Relaxed surfaces of LuSc3S8Ag4 (Pm)

Miller indices refer to the conventional cell with roughly a = 12.8 Å, b = 3.9 Å, c = 6.6 Å, beta = 90.0°. A slab's termination, or an adsorbate's site, needn't be the most stable one. Unless it was free, the lattice is the bulk crystal's, which may come from another functional.

A (100) slab (4 Ag, 1 Lu, 8 S and 3 Sc atoms), relaxed in r2SCAN with the first 6 atoms held:
16
Lattice="3.8454 0 0 0 6.5881 0 0 0 27.548" pbc="T T F"
Ag 1.923 3.788 11.554
Lu 0 0.081 12.347
S 1.923 5.286 13.522
S 0 2.086 14.154
Sc 1.923 3.366 15.302
Ag 0 0.459 16.012
S 0 1.112 7.619
Sc 1.923 0.198 8.921
Ag 0 2.987 9.106
S 0 5.229 9.977
S 1.923 1.412 11.071
S 0 4.676 16.468
S 1.923 1.972 17.58
Ag 1.923 6.298 18.39
Sc 0 3.512 18.64
S 1.923 4.455 19.921

A (011) slab (16 Ag, 4 Lu, 32 S and 12 Sc atoms), relaxed in r2SCAN with the first 24 atoms held:
64
Lattice="7.6282 0 0 0.0096 12.8844 0 0 0 28.9478" pbc="T T F"
Sc 0.863 8.224 11.952
Sc 4.676 11.084 11.95
S 2.057 5.996 12.65
S 5.898 0.415 12.668
S 6.432 6.952 12.977
S 2.611 12.348 12.97
Lu 3.812 1.78 13.676
Sc 7.618 4.736 13.67
Ag 0.354 0.988 13.884
Ag 4.139 5.445 13.865
S 1.014 9.362 14.266
S 4.822 9.938 14.262
S 1.648 2.955 14.639
S 5.543 3.588 14.686
Ag 2.403 7.482 15.077
Ag 6.208 11.828 15.07
Sc 6.553 8.226 15.273
Sc 2.738 11.085 15.271
S 3.96 0.417 15.989
S 0.119 5.998 15.971
S 4.494 6.954 16.298
S 0.673 12.35 16.291
Lu 1.873 1.782 16.997
Sc 5.679 4.737 16.991
S 4.939 9.343 7.766
S 1.117 9.886 7.77
Ag 6.256 7.641 8.848
Sc 2.852 8.422 8.796
Sc 6.662 10.842 8.782
Ag 2.419 11.628 8.83
S 0.115 0.421 8.991
S 3.882 5.948 9.082
S 4.599 12.322 9.648
S 0.794 6.932 9.67
Ag 2.074 1.366 10.067
Ag 5.894 5.046 10.099
Lu 5.888 1.582 10.425
Sc 2.049 4.903 10.483
S 3.631 2.872 11.138
S 3.067 9.246 11.143
S 6.878 10.046 11.137
S 7.508 3.625 11.207
Ag 0.725 12.105 11.345
Ag 4.53 7.183 11.373
Ag 5.848 0.688 17.607
Ag 2.019 5.741 17.575
S 6.686 9.31 17.732
S 2.87 10.016 17.734
S 7.212 2.83 17.813
S 3.5 3.69 17.825
Sc 4.51 8.053 18.464
Sc 0.68 11.277 18.467
Ag 0.665 7.887 18.845
Ag 4.32 11.571 18.93
S 5.762 5.999 19.286
S 1.933 0.414 19.357
S 2.68 6.997 19.867
S 6.447 12.327 19.861
Ag 0.298 5.283 20.1
Ag 4.032 1.317 20.162
Lu 7.455 1.981 20.235
Sc 3.692 4.534 20.17
S 1.627 3.598 21.196
S 5.327 3.004 21.28

A (010) slab (24 Ag, 6 Lu, 48 S and 18 Sc atoms), relaxed in r2SCAN with the first 48 atoms held:
96
Lattice="13.1762 0 0 -6.577 12.8844 0 0 0 26.7761" pbc="T T F"
Sc 0.062 1.803 11.465
Sc 6.65 1.803 11.465
S 2.058 3.526 11.465
S 8.646 3.526 11.465
Ag 0.45 5.406 11.465
Ag 7.038 5.406 11.465
S -1.971 5.935 11.465
S 4.618 5.935 11.465
Sc -3.343 8.151 11.465
Sc 3.245 8.151 11.465
S 1.324 9.932 11.465
S 7.912 9.932 11.465
Ag -3.765 11.899 11.465
Ag 2.823 11.899 11.465
S -1.353 12.471 11.465
S 5.236 12.471 11.465
S 1.331 0.539 13.388
S 7.92 0.539 13.388
Ag 3.754 1.06 13.388
Ag 10.343 1.06 13.388
S -1.229 2.949 13.388
S 5.359 2.949 13.388
Sc 3.356 4.662 13.388
Sc 9.944 4.662 13.388
S 1.973 6.891 13.388
S 8.561 6.891 13.388
Ag -0.437 7.442 13.388
Ag 6.151 7.442 13.388
S -2.064 9.3 13.388
S 4.524 9.3 13.388
Lu -0.059 11.107 13.388
Lu 6.529 11.107 13.388
Sc 0.062 1.803 15.311
Sc 6.65 1.803 15.311
S 2.058 3.526 15.311
S 8.646 3.526 15.311
Ag 0.45 5.406 15.311
Ag 7.038 5.406 15.311
S -1.971 5.935 15.311
S 4.618 5.935 15.311
Sc -3.343 8.151 15.311
Sc 3.245 8.151 15.311
S 1.324 9.932 15.311
S 7.912 9.932 15.311
Ag -3.765 11.899 15.311
Ag 2.823 11.899 15.311
S -1.353 12.471 15.311
S 5.236 12.471 15.311
S 4.413 6.077 7.379
S 5.516 12.475 7.432
S 1.936 3.355 7.495
S 1.468 9.86 7.485
Ag 3.382 11.29 7.611
Sc 0.182 1.746 7.952
Sc 3.19 8.103 7.976
Ag 0.349 4.769 8.732
Ag 10.32 0.799 9.003
Ag 6.147 6.852 8.956
Sc 3.563 4.577 9.239
S -1.441 2.964 9.394
S 8.541 6.796 9.508
Lu 0.125 11.01 9.499
S 7.971 0.442 9.613
S 1.406 0.483 9.63
S 5.426 3.013 9.596
S 1.91 6.763 9.593
Ag -0.309 7.714 9.584
S 4.718 9.163 9.587
S -1.992 9.397 9.647
Lu 6.415 11.211 9.618
Sc 9.83 4.802 9.839
Ag 3.67 1.435 10.124
Ag 10.258 1.435 16.652
Sc 3.242 4.802 16.937
S 7.994 0.483 17.146
S 4.596 9.397 17.129
S 1.383 0.442 17.163
S -1.162 3.013 17.18
S 8.498 6.763 17.183
Ag 6.279 7.714 17.192
S -1.87 9.163 17.19
Lu -0.173 11.211 17.158
S 1.953 6.796 17.268
Lu 6.713 11.01 17.277
S 5.147 2.964 17.382
Sc 10.151 4.577 17.537
Ag 3.732 0.799 17.773
Ag -0.442 6.852 17.82
Ag 6.938 4.769 18.044
Sc 6.771 1.746 18.824
Sc -3.398 8.103 18.8
Ag -3.206 11.29 19.165
S 8.524 3.355 19.282
S 8.057 9.86 19.291
S -1.072 12.475 19.344
S -2.175 6.077 19.397

A (010) slab (12 Ag, 3 Lu, 24 S and 9 Sc atoms), relaxed in r2SCAN with the first 16 atoms held:
48
Lattice="6.5881 0 0 0.0111 12.8844 0 0 0 24.8534" pbc="T T F"
S 1.364 0.413 11.465
Ag 3.776 0.985 11.465
S 5.275 2.952 11.465
Sc 3.354 4.733 11.465
S 1.982 6.95 11.465
Ag 6.149 7.478 11.465
S 4.541 9.358 11.465
Sc 6.537 11.081 11.465
Lu 0.07 1.777 13.388
S 2.075 3.584 13.388
Ag 0.448 5.442 13.388
S 4.626 5.994 13.388
Sc 3.243 8.222 13.388
S 1.24 9.935 13.388
Ag 2.845 11.825 13.388
S 5.268 12.346 13.388
S 1.118 0.301 7.369
S 5.081 2.997 7.443
Ag 3.187 1.542 7.541
S 2.195 6.829 7.458
Ag 0.08 7.979 7.609
S 4.75 9.398 7.57
Sc 3.422 4.725 8.016
Sc 6.477 11.104 8.021
Ag 2.722 12.105 9.106
Ag 0.602 5.699 9.186
Lu 6.52 1.768 9.349
Sc 3.368 8.195 9.411
S 1.942 3.589 9.597
S 4.746 5.983 9.627
S 1.393 9.99 9.595
S 5.15 12.361 9.633
S 1.88 6.927 15.214
S 4.671 9.333 15.243
S 1.452 0.423 15.292
S 5.159 2.887 15.328
Sc 3.251 4.725 15.463
Sc 0.068 11.102 15.456
Ag 3.92 0.687 15.65
Ag 6.041 7.256 15.7
Sc 3.195 8.194 16.824
Lu 0.117 1.751 16.975
S 1.91 3.558 17.334
Ag 6.577 4.975 17.269
S 1.426 9.859 17.286
Ag 3.32 11.304 17.263
S 4.446 6.106 17.396
S 5.452 12.409 17.431

A (001) slab (8 Ag, 2 Lu, 16 S and 6 Sc atoms), relaxed in r2SCAN with the first 16 atoms held:
32
Lattice="3.8454 0 0 0 12.8844 0 0 0 30.7831" pbc="T T F"
S 1.923 5.927 12.408
S 0 9.293 12.504
Ag 0 1.052 13.267
Sc 0 4.654 13.669
Sc 1.923 8.143 13.783
Ag 1.923 11.891 14.208
S 1.923 3.516 14.965
S 0 6.881 15.054
S 0 0.529 15.69
S 1.923 9.922 15.705
Ag 1.923 5.395 16.575
Sc 1.923 1.792 16.96
Lu 0 11.096 17.089
Ag 0 7.43 17.464
S 0 2.937 18.252
S 1.923 12.459 18.384
Ag 1.923 12.157 8.223
S 0 0.775 9.001
S 1.923 9.87 9.091
Lu 0 10.952 10.426
Sc 1.923 1.573 10.568
Ag 0 7.153 11.256
S 0 2.93 11.647
S 1.923 12.37 11.822
S 1.923 5.852 18.967
S 0 9.281 19.13
Ag 0 0.813 19.53
Sc 1.923 7.931 20.213
Sc 0 4.478 20.29
S 1.923 3.389 21.48
S 0 7.134 21.784
Ag 1.923 5.615 22.467
